Relaxed point defects in CrSO4F (C2/c)

Each is one defect in a periodic cell, named by the atoms that it adds and removes. Nearby atoms may have rearranged, and its site needn't be the most stable one. Unless it was free, the lattice is the bulk crystal's, which may come from another functional.

One O vacancy (Cr10F10O39S10), relaxed in r2SCAN+U:
69
Lattice="3.5807 -7.0488 -6.2835 3.6608 -7.0488 6.2749 0.1202 -17.6219 18.8375" pbc="T T T"
O 3.284 -6.935 -3.632
Cr 3.588 -8.785 -3.15
S 4.509 -11.51 -1.588
O 5.114 -10.687 -0.518
Cr 1.807 -5.281 -0.013
O 5.795 -13.982 0.457
O 3.752 -8.716 0.986
S 6.471 -13.107 1.496
S 2.735 -9.614 1.552
F 2.706 -5.883 1.567
O 5.403 -12.213 2.077
O 3.326 -10.434 2.627
Cr 3.711 -12.31 3.092
O 3.981 -14.194 3.617
O 0.355 -3.629 3.623
O 1.935 -5.374 4.129
O 5.553 -15.938 4.156
S 4.543 -15.022 4.696
F 4.607 -11.715 4.676
O 3.49 -15.905 5.259
O 3.527 -8.897 5.263
O 5.117 -14.207 5.783
Cr 5.474 -19.374 6.277
Cr 1.848 -8.783 6.29
O 5.815 -17.497 6.754
O 3.728 -12.307 7.202
O 3.791 -19.314 7.297
F 6.415 -19.966 7.829
F 2.759 -9.408 7.849
F 2.698 -16.445 7.87
S 2.729 -13.158 7.858
O 5.361 -15.776 8.383
O 1.757 -12.227 8.447
O 3.354 -13.977 8.912
Cr 3.689 -15.857 9.422
O 4.048 -17.727 9.885
O 5.666 -19.427 10.431
O 2.016 -15.932 10.452
F 4.507 -22.322 11.049
S 4.619 -18.554 10.975
F 4.603 -15.247 10.974
F 0.959 -11.724 11.002
O 3.582 -19.455 11.509
O 3.563 -12.397 11.537
O 5.149 -17.72 12.07
O 1.544 -14.2 12.072
Cr 5.503 -22.911 12.554
O 5.687 -21.058 13.136
O 2.231 -17.498 13.053
O 3.819 -15.766 13.584
F 2.829 -19.974 14.115
S 2.801 -16.669 14.134
O 5.403 -26.35 14.683
O 1.769 -15.784 14.7
O 6.994 -28.083 15.208
O 3.376 -17.499 15.214
Cr 3.719 -19.373 15.703
O 4.087 -21.261 16.171
O 2.048 -19.443 16.735
F 4.634 -25.823 17.264
S 4.644 -22.085 17.268
S 1.002 -18.565 17.276
O 3.616 -22.976 17.823
O 1.548 -17.723 18.37
Cr 5.565 -26.424 18.815
O 2.257 -21.032 19.338
S 2.841 -20.202 20.413
Cr 3.738 -22.912 21.975
O 4.096 -24.788 22.467
